Relaxed structures from a DFT study of these cases:
- an O vacancy with added 2 H near the interface of amorphous Al2O3 on amorphous InGa3Zn2O8
- an O vacancy near the interface of amorphous Al2O3 on amorphous InGa3Zn2O8

They can include metastable forms and reference structures, such as a clean host or a free molecule. Learned potentials proposed many of the starting structures, and made any amorphous part.

A periodic cell (Al52Ga30H2In10O157Zn20, charge +2), relaxed in r2SCAN:
271
Lattice="11 0 0 0 11 0 0 0 25.3497" pbc="T T T"
Ga 8.369 3.91 0.239
O 7.876 9.393 0.217
O 0.287 9.911 0.296
In 2.522 3.9 0.448
Zn 7.565 0.343 0.724
Zn 3.618 0.669 0.681
O 5.602 7.191 0.701
Ga 9.587 9.101 0.93
Ga 5.546 5.235 0.963
Ga 3.445 7.337 1.002
O 5.796 3.199 1.213
O 3.688 5.466 1.173
O 8.954 5.467 1.163
In 10.986 6.196 1.247
O 1.522 7.729 1.202
O 8.973 2.825 1.63
O 2.99 2.276 1.674
Zn 10.914 2.873 1.7
O 3.282 10.106 1.736
O 0.364 0.994 1.781
Zn 1.434 9.694 1.92
O 8.971 10.561 2.145
O 6.254 0.352 2.18
O 0.79 4.462 2.312
O 9.852 7.802 2.321
Ga 6.011 2.094 2.622
O 5.999 5.504 2.804
Zn 8.292 6.41 2.755
O 3.93 7.814 2.779
O 7.242 7.996 3.096
Ga 10.278 0.384 3.158
Zn 8.651 3.688 3.277
Ga 5.613 7.276 3.345
Ga 2.785 1.989 3.449
Ga 3.835 9.865 3.455
In 7.261 10.009 3.46
O 0.348 9.826 3.61
O 4.609 2.538 3.854
Zn 4.727 4.574 3.873
O 0.897 6.707 3.876
O 7.243 2.462 3.954
Ga 10.669 8.072 3.966
Ga 1.231 4.803 4.071
O 2.833 0.331 4.153
O 9.974 1.838 4.3
O 8.698 5.249 4.312
Zn 2.751 7.126 4.263
O 5.396 9.761 4.41
O 1.719 2.937 4.57
O 3.071 5.211 4.673
O 2.915 8.883 5.022
O 8.594 10.672 4.952
Zn 1.568 10.309 5.133
Ga 8.271 1.52 5.212
O 5.166 7.202 5.173
Ga 5.439 2.454 5.549
O 5.843 4.262 5.621
O 10.007 7.999 5.655
Zn 10.654 2.901 5.848
O 0.476 4.683 5.817
Ga 4.574 8.816 5.957
O 6.607 1.162 6.124
In 7.753 4.987 6.186
Zn 4.735 5.843 6.4
O 8.705 2.873 6.511
In 2.398 3.837 6.501
Zn 10.68 6.298 6.564
O 3.99 2.398 6.717
In 9.062 9.557 6.694
O 0.512 10.262 6.706
O 4.471 10.409 6.986
O 7.034 9.146 7.229
Ga 6.25 10.793 7.327
O 0.897 2.439 7.436
O 9.108 5.767 7.494
O 1.226 7.004 7.529
Zn 1.49 0.587 7.677
O 3.581 5.054 7.742
O 6.247 5.973 7.673
O 4.143 7.992 7.758
Ga 0.769 8.709 7.786
O 8.8 0.25 8.064
Ga 4.373 1.858 8.421
In 7.96 2.19 8.466
O 10.03 8.863 8.537
Ga 3.786 9.725 8.646
O 6.055 1.108 8.691
Zn 2.801 6.661 8.691
In 6.101 7.796 8.756
O 3.056 0.693 8.868
Ga 5.358 4.79 8.919
O 1.971 9.444 8.917
O 7.041 3.953 9.126
Ga 0.287 2.696 9.188
Zn 8.693 5.062 9.2
O 4.425 3.241 9.63
O 9.578 3.202 9.561
O 5.364 9.621 9.657
O 0.154 0.864 9.752
O 1.5 3.938 9.842
Ga 9.526 10.878 9.758
O 4.722 6.242 9.965
Ga 9.368 7.895 9.954
O 7.63 7.375 10.082
Zn 1.785 10.974 10.3
Zn 6.245 0.165 10.494
O 9.836 6.185 10.495
O 8.155 0.942 10.572
O 1.946 6.854 10.639
Ga 3 3.321 10.762
O 9.712 9.456 11.034
In 0.587 5.358 11.199
O 2.822 9.781 11.332
O 2.405 1.729 11.488
In 9.066 2.525 11.673
Zn 7.886 6.167 11.707
Ga 4.334 6.259 11.751
Ga 2.046 8.253 11.852
O 5.343 0.799 12.079
O 10.913 3.522 12.108
O 3.562 4.519 12.08
O 8.022 4.292 12.234
Zn 3.585 0.17 12.417
O 6.022 6.6 12.5
Ga 1.036 1.576 12.764
O 10.258 1.097 12.902
H 5.895 4.208 12.925
O 3.439 7.482 12.866
Ga 9.756 9.106 12.877
O 8.46 7.753 12.97
O 0.522 8.344 13.04
O 0.579 5.673 13.363
Ga 6.694 8.068 13.442
O 1.936 0.109 13.507
Ga 6.286 0.896 13.637
O 7.869 1.972 13.713
Zn 3.651 3.787 13.828
O 6.817 9.954 13.783
O 5.85 3.987 13.871
Al 0.122 4.057 13.856
O 1.468 2.856 14.014
Al 7.865 3.906 13.955
Al 0.547 7.112 14.34
O 9.607 10.024 14.505
Ga 9.484 1.023 14.647
O 9.537 3.804 14.598
Al 3.663 7.509 14.649
O 3.967 5.695 14.844
H 5.373 1.164 14.866
O 7.581 5.516 14.864
Al 5.769 5.555 15.016
O 5.702 7.463 14.992
O 3.409 9.291 15.054
Al 2.071 10.53 15.124
O 1.997 6.974 15.32
O 10.219 7.344 15.474
Al 7.362 9.983 15.47
O 3.144 3.542 15.669
Al 1.5 2.532 15.839
O 0.746 4.36 15.846
Al 2.342 5.273 15.773
O 8.192 0.413 16.005
O 10.647 1.921 15.959
Al 8.601 6.607 15.957
O 8.139 8.476 16.046
O 0.762 9.711 16.023
O 2.385 1.002 16.05
Al 10.054 9.066 16.057
Al 9.875 3.605 16.414
O 5.878 9.735 16.396
O 5.703 4.519 16.586
Al 4.193 9.463 16.634
O 8.067 2.963 16.915
Al 6.276 8.033 16.918
O 9.142 5.196 16.952
Al 4.187 3.808 17.059
O 7.117 6.488 17.208
O 4.367 7.753 17.163
Al 7.371 4.587 17.332
Al 7.954 1.309 17.518
O 2.893 5.226 17.548
O 3.055 10.258 17.605
Al 1.314 9.666 17.75
O 1.656 2.628 17.769
Al 2.809 1.091 17.927
O 4.345 2.312 17.866
O 10.325 9.156 18.051
O 10.429 3.488 18.221
Al 3.097 7.024 18.178
O 1.607 7.978 18.167
O 6.53 0.646 18.322
Al 1.275 4.302 18.44
O 1.028 0.249 18.543
O 9.414 0.871 18.482
Al 10.998 1.806 18.521
O 0.323 5.758 18.52
O 6.912 8.569 18.521
Al 9.601 5.095 18.93
Al 10.957 7.457 18.935
Al 7.466 6.92 19.019
O 7.662 4.833 19.087
O 9.21 6.927 19.079
Al 5.242 1.623 19.284
Al 9.559 10.289 19.329
Al 6.459 10.105 19.433
O 3.518 0.928 19.659
O 4.821 9.367 19.692
O 3.608 6.763 19.797
O 2.022 4.255 20.096
O 6.112 6.469 20.094
O 0.601 1.927 20.216
O 6.135 2.946 20.163
O 8.074 10.13 20.219
Al 1.109 0.176 20.464
Al 6.314 4.729 20.552
O 0.375 7.514 20.646
O 2.208 9.755 20.57
O 5.832 0.503 20.657
O 9.945 4.757 20.652
Al 5.062 7.855 20.68
O 10.564 10.346 20.742
Al 3.881 10.477 20.703
Al 3.075 5.506 20.888
Al 1.405 3.029 21.28
O 4.505 4.601 21.395
Al 6.719 1.837 21.526
Al 0.171 5.868 21.554
Al 1.858 8.184 21.561
O 6.403 8.622 21.609
O 3.711 8.223 21.891
Al 7.745 9.623 21.902
O 8.401 2.376 21.985
O 7.341 4.912 22.043
O 1.921 6.26 21.97
O 1.128 0.444 22.249
Al 9.034 4.249 22.152
O 2.8 2.471 22.264
O 0.481 3.976 22.407
O 4.019 10.948 22.492
Al 10.746 10.213 22.59
Al 4.25 3.409 22.686
O 9.229 9.085 22.711
O 9.889 6.072 22.755
O 7.228 0.145 22.853
O 5.744 2.483 22.865
O 0.937 8.865 23.039
Al 2.591 0.844 23.061
O 5.114 6.409 23.375
Al 8.579 1.406 23.488
Al 6.687 5.782 23.457
Al 4.309 7.92 23.504
Al 5.489 10.825 23.533
Al 9.341 7.501 23.557
O 10.071 0.5 23.876
O 9.344 3.794 23.963
Al 0.109 3.973 24.1
O 7.677 7.133 24.054
O 5.478 9.16 24.141
O 4.118 3.505 24.44
O 2.969 8.018 24.641
O 2.166 0.553 24.705
Al 5.778 2.616 24.784
O 6.703 4.594 24.834
Al 1.144 8.407 24.794
O 5.191 0.882 24.908
O 7.609 1.939 24.883
O 0.989 5.183 25.003
O 10.362 7.72 24.99
O 0.578 2.603 25.106
Al 6.665 8.214 25.077
Al 0.467 0.761 25.257

A periodic cell (Al52Ga30H2In10O157Zn20, charge +1, net moment 1 μB), relaxed in r2SCAN:
271
Lattice="11 0 0 0 11 0 0 0 25.3497" pbc="T T T"
Ga 8.366 3.927 0.235
O 7.867 9.405 0.207
O 0.279 9.921 0.287
In 2.512 3.91 0.454
Zn 7.567 0.364 0.729
Zn 3.609 0.67 0.685
O 5.588 7.197 0.681
Ga 9.578 9.114 0.923
Ga 5.534 5.244 0.972
Ga 3.443 7.353 1
O 8.955 5.486 1.144
O 5.778 3.211 1.209
O 3.677 5.479 1.163
O 1.518 7.744 1.197
In 10.989 6.209 1.255
O 8.973 2.837 1.613
O 2.979 2.278 1.668
Zn 10.912 2.872 1.704
O 3.275 10.086 1.712
O 0.348 0.992 1.791
Zn 1.417 9.72 1.923
O 8.963 10.58 2.124
O 6.241 0.373 2.172
O 0.796 4.463 2.298
O 9.843 7.818 2.311
Ga 6 2.115 2.628
Zn 8.283 6.413 2.742
O 5.986 5.516 2.808
O 3.927 7.807 2.784
O 7.235 8.004 3.073
Ga 10.249 0.394 3.183
Zn 8.682 3.675 3.287
Ga 2.779 2.001 3.448
Ga 5.611 7.287 3.373
Ga 3.827 9.849 3.437
In 7.25 10.02 3.442
O 0.337 9.837 3.611
O 0.879 6.709 3.842
O 7.242 2.491 3.938
O 4.596 2.553 3.857
Zn 4.721 4.595 3.901
Ga 10.658 8.08 3.961
O 2.839 0.329 4.122
Ga 1.216 4.801 4.065
O 9.945 1.889 4.293
O 8.696 5.262 4.298
Zn 2.727 7.129 4.264
O 5.392 9.725 4.38
O 1.709 2.943 4.566
O 3.049 5.224 4.675
O 8.616 10.701 4.898
O 2.916 8.882 5.016
Zn 1.581 10.324 5.125
Ga 8.236 1.539 5.215
O 5.184 7.182 5.198
Ga 5.393 2.455 5.568
O 5.814 4.263 5.634
O 9.989 8.003 5.649
O 0.441 4.694 5.799
Zn 10.616 2.916 5.873
Ga 4.585 8.811 5.953
O 6.56 1.131 6.062
In 7.739 4.994 6.163
O 8.646 2.895 6.526
In 2.37 3.867 6.513
Zn 4.724 5.848 6.455
Zn 10.649 6.299 6.566
O 3.947 2.407 6.731
In 9.024 9.57 6.655
O 0.511 10.289 6.685
O 4.457 10.41 6.964
O 6.994 9.14 7.171
Ga 6.236 10.805 7.33
O 0.872 2.474 7.437
O 9.079 5.767 7.509
O 1.185 7.015 7.528
Zn 1.478 0.625 7.656
O 6.25 5.915 7.729
O 4.139 7.976 7.745
O 3.542 5.072 7.774
Ga 0.758 8.733 7.751
O 8.736 0.267 8.004
Ga 4.331 1.874 8.442
In 7.93 2.223 8.507
O 10.021 8.942 8.535
Ga 3.768 9.725 8.618
O 6.033 1.145 8.672
Zn 2.752 6.672 8.723
In 6.09 7.797 8.74
O 3.033 0.68 8.863
O 1.967 9.413 8.906
Ga 5.338 4.791 9
Ga 0.277 2.701 9.2
Zn 8.68 5.05 9.21
O 7.017 3.968 9.391
O 9.562 3.193 9.579
O 5.354 9.639 9.609
O 0.141 0.852 9.714
O 4.379 3.243 9.663
Ga 9.535 10.827 9.665
O 1.471 3.929 9.91
Ga 9.398 7.935 9.949
O 4.707 6.257 10.009
O 7.631 7.539 10.073
Zn 1.755 10.939 10.283
Zn 6.255 0.136 10.468
O 8.159 0.882 10.534
O 9.752 6.202 10.547
O 1.857 6.866 10.633
Ga 2.976 3.324 10.837
O 9.786 9.467 11.042
In 0.531 5.363 11.226
O 2.813 9.756 11.314
O 2.39 1.697 11.506
In 9.121 2.36 11.69
H 7.115 4.073 11.669
Zn 7.92 6.366 11.691
Ga 4.39 6.219 11.813
Ga 2.053 8.229 11.866
O 5.36 0.779 12.054
O 10.764 3.571 12.126
O 3.56 4.514 12.141
O 7.924 4.276 12.173
Zn 3.614 0.126 12.38
O 6.083 6.654 12.483
Ga 1.086 1.471 12.822
O 10.303 1 12.921
O 3.459 7.465 12.877
Ga 9.803 9.154 12.889
O 8.495 7.807 13.013
O 0.543 8.345 13.08
O 0.525 5.657 13.395
O 2.006 0.035 13.531
Ga 6.718 8.075 13.504
Ga 6.289 0.88 13.619
O 7.888 1.933 13.628
Zn 4.037 3.761 13.849
O 6.816 9.958 13.817
Al 0.049 4.032 13.864
O 1.329 2.795 14.034
Al 7.726 3.879 14
O 5.935 3.96 14.098
Al 0.54 7.1 14.364
O 9.619 10.033 14.548
O 9.448 3.769 14.598
Ga 9.492 1.014 14.672
Al 3.682 7.487 14.664
H 5.38 1.161 14.847
O 7.622 5.579 14.868
O 4.004 5.696 14.883
O 5.721 7.461 15.029
Al 5.809 5.513 15.074
O 3.426 9.258 15.094
Al 2.099 10.496 15.16
O 2.006 6.944 15.312
O 10.231 7.343 15.518
Al 7.354 9.997 15.503
O 3.147 3.522 15.616
Al 2.353 5.229 15.71
Al 1.485 2.527 15.825
O 0.725 4.344 15.847
O 8.158 0.451 16.003
O 10.613 1.913 16.009
Al 8.612 6.613 15.986
O 0.772 9.695 16.045
O 2.365 0.994 16.056
O 8.15 8.498 16.078
Al 10.06 9.062 16.08
Al 9.844 3.602 16.423
O 5.878 9.736 16.434
O 5.681 4.578 16.728
Al 4.199 9.44 16.675
Al 6.284 8.028 16.936
O 8.043 2.976 16.954
Al 4.166 3.795 17.043
O 9.141 5.194 16.982
O 7.147 6.502 17.244
O 4.378 7.739 17.199
Al 7.362 4.598 17.389
Al 7.94 1.318 17.533
O 2.862 5.2 17.524
O 3.05 10.259 17.611
O 4.33 2.294 17.849
O 1.651 2.626 17.762
Al 1.316 9.66 17.77
Al 2.798 1.093 17.921
O 10.328 9.157 18.073
O 10.426 3.491 18.231
Al 3.085 6.99 18.162
O 1.609 7.97 18.176
O 6.522 0.649 18.337
Al 1.272 4.306 18.415
O 1.02 0.249 18.546
O 9.405 0.87 18.486
Al 10.992 1.807 18.504
O 0.321 5.762 18.535
O 6.915 8.576 18.547
Al 9.608 5.096 18.944
Al 10.959 7.459 18.947
Al 7.472 6.932 19.047
O 7.673 4.841 19.132
O 9.215 6.932 19.108
Al 5.225 1.626 19.279
Al 9.552 10.294 19.337
Al 6.451 10.108 19.45
O 3.502 0.937 19.662
O 4.806 9.377 19.685
O 3.6 6.755 19.788
O 2.017 4.255 20.084
O 6.106 6.476 20.105
O 0.59 1.93 20.21
O 6.121 2.949 20.159
O 8.069 10.154 20.232
Al 1.1 0.185 20.463
Al 6.305 4.734 20.555
O 2.197 9.761 20.568
O 5.811 0.508 20.664
O 9.95 4.754 20.665
O 0.372 7.517 20.659
Al 5.048 7.861 20.668
O 10.558 10.35 20.749
Al 3.871 10.486 20.703
Al 3.066 5.503 20.881
Al 1.399 3.034 21.269
O 4.497 4.602 21.393
Al 6.705 1.841 21.523
Al 0.173 5.866 21.564
Al 1.853 8.189 21.562
O 6.393 8.643 21.59
O 3.704 8.231 21.883
Al 7.737 9.635 21.908
O 8.387 2.382 21.978
O 7.331 4.917 22.049
O 1.923 6.262 21.971
O 1.119 0.452 22.25
Al 9.02 4.253 22.151
O 2.794 2.472 22.256
O 0.497 3.984 22.411
O 4.006 10.951 22.494
Al 10.739 10.221 22.592
Al 4.239 3.413 22.684
O 9.221 9.091 22.712
O 9.884 6.075 22.76
O 7.218 0.155 22.855
O 5.734 2.49 22.863
O 0.933 8.874 23.038
Al 2.581 0.852 23.062
O 5.107 6.418 23.354
Al 8.57 1.422 23.488
Al 6.677 5.79 23.459
Al 4.301 7.926 23.497
Al 5.478 10.836 23.532
Al 9.335 7.507 23.558
O 10.059 0.51 23.873
O 9.339 3.788 23.953
O 7.668 7.144 24.047
Al 0.104 3.977 24.099
O 5.472 9.168 24.13
O 4.106 3.513 24.436
O 2.963 8.025 24.632
O 2.156 0.562 24.705
Al 5.764 2.625 24.785
O 6.696 4.605 24.835
Al 1.14 8.417 24.794
O 5.175 0.892 24.902
O 7.594 1.951 24.878
O 0.979 5.191 25
O 10.358 7.73 24.986
O 0.568 2.607 25.106
Al 6.657 8.224 25.073
Al 0.457 0.768 25.262

A periodic cell (Al52Ga30H2In10O157Zn20, charge +1, net moment 1 μB), relaxed in r2SCAN:
271
Lattice="11 0 0 0 11 0 0 0 25.3497" pbc="T T T"
Ga 8.371 3.928 0.237
O 7.881 9.403 0.201
O 0.289 9.917 0.286
In 2.515 3.905 0.456
Zn 7.584 0.359 0.732
Zn 3.618 0.669 0.685
O 5.591 7.191 0.667
Ga 9.588 9.107 0.926
Ga 5.54 5.238 0.964
Ga 3.449 7.347 0.997
O 8.96 5.485 1.145
O 5.791 3.206 1.207
O 3.684 5.474 1.161
O 1.526 7.739 1.193
In 10.996 6.203 1.256
O 8.975 2.837 1.614
O 2.991 2.275 1.67
Zn 10.913 2.868 1.708
O 3.285 10.093 1.719
O 0.359 0.99 1.782
Zn 1.431 9.708 1.921
O 8.975 10.571 2.13
O 6.255 0.359 2.169
O 0.808 4.457 2.295
O 9.853 7.812 2.312
Ga 6.011 2.101 2.621
Zn 8.292 6.413 2.749
O 5.997 5.514 2.797
O 3.935 7.812 2.773
O 7.237 8.008 3.051
Ga 10.27 0.384 3.174
Zn 8.674 3.678 3.286
Ga 2.79 1.993 3.45
Ga 5.618 7.284 3.356
Ga 3.836 9.856 3.444
In 7.263 10.017 3.457
O 0.351 9.829 3.609
O 0.896 6.706 3.834
O 4.611 2.54 3.852
O 7.25 2.47 3.936
Zn 4.737 4.581 3.886
Ga 10.67 8.072 3.963
O 2.833 0.325 4.132
Ga 1.236 4.8 4.061
O 9.967 1.873 4.278
O 8.697 5.258 4.299
Zn 2.745 7.126 4.258
O 5.4 9.748 4.393
O 1.722 2.942 4.563
O 3.071 5.22 4.664
O 8.627 10.686 4.922
O 2.926 8.88 5.013
Zn 1.58 10.307 5.137
Ga 8.265 1.529 5.207
O 5.186 7.198 5.176
Ga 5.424 2.451 5.559
O 5.838 4.259 5.619
O 10.002 7.995 5.646
O 0.469 4.695 5.8
Zn 10.641 2.915 5.855
Ga 4.588 8.815 5.957
O 6.596 1.142 6.087
In 7.754 4.996 6.181
Zn 4.741 5.847 6.413
O 8.689 2.883 6.503
In 2.389 3.852 6.511
Zn 10.681 6.303 6.572
O 3.972 2.395 6.718
In 9.064 9.563 6.686
O 0.525 10.26 6.712
O 4.475 10.411 6.977
O 7.029 9.142 7.203
Ga 6.257 10.797 7.33
O 0.886 2.454 7.427
O 9.11 5.771 7.498
O 1.227 7.007 7.533
Zn 1.496 0.611 7.655
O 3.584 5.06 7.749
O 6.259 5.968 7.678
O 4.155 7.99 7.747
Ga 0.771 8.713 7.802
O 8.78 0.254 8.051
Ga 4.362 1.86 8.425
In 7.957 2.205 8.473
O 10.028 8.877 8.547
Ga 3.79 9.725 8.637
O 6.051 1.118 8.681
Zn 2.807 6.67 8.695
In 6.113 7.799 8.753
O 3.049 0.683 8.864
Ga 5.366 4.793 8.935
O 1.987 9.406 8.944
Ga 0.286 2.698 9.188
O 7.044 3.963 9.172
Zn 8.697 5.069 9.205
O 4.423 3.241 9.637
O 9.579 3.211 9.564
O 5.368 9.627 9.65
Ga 9.521 10.872 9.746
O 0.149 0.864 9.751
O 1.502 3.942 9.84
O 4.731 6.253 9.97
Ga 9.369 7.903 9.968
O 7.627 7.389 10.102
Zn 1.771 10.956 10.289
Zn 6.25 0.167 10.492
O 9.834 6.191 10.513
O 8.152 0.939 10.572
O 1.975 6.851 10.661
Ga 2.997 3.326 10.766
O 9.718 9.46 11.051
In 0.594 5.365 11.193
O 2.819 9.794 11.35
O 2.405 1.736 11.5
In 9.06 2.528 11.661
Zn 7.882 6.162 11.709
Ga 4.321 6.268 11.752
Ga 2.047 8.263 11.863
O 5.349 0.812 12.082
O 10.913 3.523 12.103
O 3.559 4.524 12.089
O 8.026 4.292 12.257
Zn 3.582 0.194 12.41
O 6.012 6.588 12.526
Ga 1.029 1.577 12.765
O 10.25 1.109 12.923
H 5.899 4.204 12.933
O 3.442 7.494 12.884
Ga 9.754 9.105 12.886
O 8.458 7.747 12.997
O 0.524 8.347 13.062
O 0.586 5.668 13.384
Ga 6.688 8.071 13.439
O 1.934 0.118 13.519
Ga 6.281 0.899 13.644
O 7.863 1.975 13.748
Zn 3.656 3.783 13.828
Al 0.11 4.051 13.836
O 6.814 9.956 13.79
O 5.848 3.986 13.88
O 1.445 2.856 14.033
Al 7.869 3.897 13.971
Al 0.549 7.111 14.352
O 9.598 10.024 14.522
O 9.545 3.807 14.614
Ga 9.48 1.03 14.661
Al 3.663 7.512 14.661
H 5.37 1.158 14.878
O 7.583 5.505 14.885
O 3.966 5.698 14.856
Al 5.769 5.558 15.009
O 5.707 7.465 15.008
O 3.407 9.294 15.069
Al 2.07 10.534 15.129
O 1.997 6.976 15.338
O 10.223 7.344 15.49
Al 7.371 9.982 15.472
O 3.144 3.54 15.671
Al 1.495 2.534 15.849
Al 2.343 5.271 15.775
O 0.752 4.357 15.9
O 8.193 0.411 16.023
O 10.645 1.921 15.991
Al 8.602 6.609 15.961
O 0.763 9.714 16.033
O 2.384 1.003 16.062
O 8.14 8.474 16.059
Al 10.055 9.068 16.064
Al 9.887 3.615 16.425
O 5.883 9.739 16.401
O 5.702 4.523 16.59
Al 4.198 9.47 16.643
O 8.069 2.968 16.925
Al 6.279 8.035 16.916
O 9.146 5.202 16.964
Al 4.188 3.811 17.058
O 7.118 6.49 17.218
O 4.368 7.759 17.172
Al 7.371 4.593 17.331
Al 7.953 1.314 17.526
O 2.897 5.228 17.552
O 3.06 10.262 17.617
O 1.659 2.626 17.782
Al 1.319 9.669 17.756
Al 2.809 1.095 17.931
O 4.345 2.316 17.87
O 10.325 9.158 18.06
O 10.431 3.494 18.234
Al 3.097 7.026 18.178
O 1.608 7.981 18.175
O 6.529 0.65 18.328
Al 1.27 4.309 18.424
O 1.025 0.25 18.549
O 9.413 0.878 18.493
Al 10.999 1.809 18.517
O 0.32 5.767 18.527
O 6.91 8.571 18.525
Al 9.6 5.1 18.934
Al 10.954 7.464 18.94
Al 7.463 6.924 19.022
O 7.66 4.835 19.09
O 9.207 6.931 19.091
Al 5.241 1.624 19.287
Al 9.559 10.295 19.332
Al 6.457 10.105 19.437
O 3.517 0.933 19.664
O 4.817 9.371 19.691
O 3.607 6.769 19.799
O 2.015 4.262 20.09
O 6.109 6.471 20.096
O 0.597 1.929 20.218
O 6.138 2.945 20.163
O 8.075 10.138 20.22
Al 1.106 0.181 20.466
Al 6.314 4.73 20.549
O 2.203 9.759 20.567
O 5.829 0.504 20.659
O 9.944 4.76 20.655
O 0.373 7.518 20.652
Al 5.059 7.857 20.68
O 10.562 10.35 20.747
Al 3.877 10.477 20.705
Al 3.072 5.507 20.883
Al 1.403 3.036 21.274
O 4.501 4.596 21.384
Al 6.719 1.836 21.527
Al 0.172 5.87 21.557
Al 1.857 8.189 21.562
O 6.406 8.63 21.598
O 3.709 8.239 21.888
Al 7.745 9.631 21.903
O 8.4 2.381 21.98
O 7.339 4.916 22.041
O 1.924 6.265 21.968
Al 9.03 4.253 22.151
O 1.129 0.447 22.251
O 2.798 2.475 22.259
O 0.488 3.985 22.407
O 4.017 10.954 22.491
Al 10.745 10.218 22.594
Al 4.247 3.413 22.683
O 9.228 9.089 22.71
O 7.227 0.154 22.848
O 9.886 6.076 22.754
O 5.742 2.49 22.861
O 0.937 8.87 23.036
Al 2.59 0.851 23.062
O 5.113 6.415 23.334
Al 8.58 1.419 23.489
Al 6.684 5.789 23.453
Al 4.311 7.924 23.499
Al 5.487 10.834 23.532
Al 9.34 7.506 23.558
O 10.069 0.506 23.873
O 9.344 3.792 23.955
O 7.674 7.141 24.046
Al 0.109 3.977 24.1
O 5.482 9.167 24.131
O 4.114 3.513 24.435
O 2.97 8.022 24.63
O 2.166 0.56 24.704
Al 5.774 2.622 24.783
O 6.701 4.602 24.828
Al 1.145 8.412 24.793
O 5.181 0.891 24.9
O 7.603 1.945 24.877
O 0.987 5.19 24.997
O 10.365 7.726 24.984
O 0.576 2.606 25.102
Al 6.668 8.224 25.074
Al 0.467 0.765 25.262
